Computed properties of Ti7Ni (Im-3m)

This crystal was modelled from V7Ni (Im-3m; itself a constructed crystal) by replacing V by Ti.

Structure relaxed by r2SCAN in our DFT code. Relaxed separately: the hybrid HSE06 (our DFT code) and PBEsol (our DFT code).

Computing times, on virtual CPUs of a shared AMD EPYC server
Method | k-points | One run
r2SCAN (our DFT code) | 9×9×9 | 35 s on 1 CPU
PBEsol (our DFT code) | 9×9×9 | 18 s on 1 CPU
r2SCAN+rVV10 (VASP) | 9×9×9 | not given
HSE06 (our DFT code) | 7×7×7 | 2.1 min on 6 CPUs
One run is the wall time to compute the 8-atom cell from scratch, at fixed geometry with those k-points, plus any analysis of its bands, orbitals and charges, which differs between methods.

A machine-learned potential finds that this structure, once disturbed, distorts and gains at least 79 meV per atom. The properties listed below are for a state with no moment on Ni. HSE06 tends to make a metal's bands too wide and its moments too large, so a GGA is often nearer to measurement. The density of states is a broadened average over interpolated bands, and can be 20% or more from the value at the Fermi level itself.

The crystal is cubic (Im-3m). Its primitive cell in JSON:
{"lattice_angstrom": [[-3.176, 3.176, 3.176], [3.176, -3.176, 3.176], [3.176, 3.176, -3.176]], "species": ["Ti", "Ti", "Ti", "Ti", "Ti", "Ti", "Ti", "Ni"], "fractional": [[0.0, 0.5, 0.5], [0.5, 0.0, 0.5], [0.5, 0.5, 0.0], [0.5, 0.5, 0.5], [0.5, 0.0, 0.0], [0.0, 0.0, 0.5], [0.0, 0.5, 0.0], [0.0, 0.0, 0.0]]}

At 0 K, PBEsol finds it unstable, with imaginary vibration at the zone centre (down to 167i cm⁻¹). In r2SCAN it is unstable against its elements.

Property | r2SCAN | HSE06 | PBEsol
Formation energy (eV/atom) | 0.048 | 0.138 | 0.007
Volume per atom (Å³) | 16.02 | 16.03 | 15.49
Bulk modulus (GPa) | 121 | 124 | 123
Density of states at E_F (states/eV per atom) | 1.89 | 1.52 | 1.99

It has no band gap in r2SCAN, and the states at the Fermi level are mainly Ti d. It has none in HSE06 either. LDA in the program GPAW has no result, as it didn't converge within the allowed steps.